Relaxed crystal structures

La2NiScO6 (C2/m), relaxed in r2SCAN+U:
{"group": "C2/m", "cell": {"a": 9.73, "b": 5.451, "c": 5.548, "beta": 122.96}, "sites": [["La", "4i", 0.2549, 0, 0.7641], ["Ni", "2a", 0, 0, 0], ["Sc", "2d", 0, 0.5, 0.5], ["O", "4i", 0.2531, 0, 0.3394], ["O", "8j", 0.0474, 0.2414, 0.8106]]}

La2NiAlO6 (R32), relaxed in r2SCAN+U:
{"group": "R32", "cell": {"a": 5.421, "c": 26.282}, "sites": [["La", "3a", 0, 0, 0], ["La", "3b", 0, 0, 0.5], ["La", "6c", 0, 0, 0.2491], ["Ni", "6c", 0, 0, 0.1238], ["Al", "6c", 0, 0, 0.3737], ["O", "9d", 0.4609, 0, 0], ["O", "9e", 0.4559, 0, 0.5], ["O", "18f", 0.0066, 0.5482, 0.251]]}
